Relaxed structures: Fm-3m Pt(111) on P-3m1 CaMg2Bi2(0001)

3 cells of Pt(111) on 1 of CaMg2Bi2(0001), with [11-2] along [11-20]; the film is strained by −1.8% and −1.8% in the plane and +2.6% along its normal. The learned potential PET-MAD placed the film on the substrate, for up to three pairs of terminations. DFT then relaxed up to 6 Å on each side of the interface, with the rest of the substrate held and the rest of the film rigid, and the same atoms of each slab alone.

The interface (Bi6Ca3Mg6Pt18), relaxed in r2SCAN+rVV10:
33
Lattice="4.7341 0 0 -2.367 4.0998 0 0 0 48" pbc="T T F"
Mg 2.366 1.37 6.871
Bi 0.001 2.736 7.49
Ca 0.005 0.002 9.459
Bi 2.367 1.367 11.318
Mg 0 2.733 12.311
Mg 2.367 1.367 14.281
Bi 0 2.733 15.274
Ca 0 0 17.121
Bi 2.367 1.367 18.969
Mg 0 2.733 19.962
Mg 2.367 1.367 21.931
Bi 0.007 2.738 22.935
Ca 0.038 0.029 24.786
Bi 2.445 1.42 26.584
Mg 0.118 2.802 27.367
Pt 1.357 1.037 29.242
Pt 1.35 3.792 29.525
Pt -1.059 2.394 29.574
Pt 0.599 2.399 31.809
Pt -1.767 3.796 31.822
Pt 2.95 1.035 31.867
Pt -0.157 1.066 34.148
Pt 2.197 2.433 34.132
Pt -0.167 3.798 34.153
Pt 1.434 1.085 36.447
Pt -0.933 2.451 36.447
Pt 1.434 3.818 36.447
Pt 3.012 1.082 38.759
Pt 0.645 2.448 38.759
Pt -1.722 3.815 38.759
Pt -0.147 1.084 41.111
Pt 2.22 2.45 41.111
Pt -0.147 3.817 41.111

The strained slab of Fm-3m Pt(111) alone (Pt18), relaxed in r2SCAN+rVV10:
18
Lattice="4.7341 0 0 -2.367 4.0998 0 0 0 25.6" pbc="T T F"
Pt 1.36 1.093 7.017
Pt -1.007 2.459 7.017
Pt 1.36 3.826 7.017
Pt 2.956 1.071 9.347
Pt 0.589 2.438 9.347
Pt -1.778 3.804 9.346
Pt -0.164 1.08 11.652
Pt 2.203 2.447 11.652
Pt -0.164 3.813 11.652
Pt 1.438 1.085 13.953
Pt -0.929 2.452 13.953
Pt 1.438 3.818 13.953
Pt 3.016 1.082 16.265
Pt 0.649 2.449 16.265
Pt -1.718 3.816 16.265
Pt -0.143 1.084 18.617
Pt 2.224 2.451 18.617
Pt -0.143 3.817 18.617
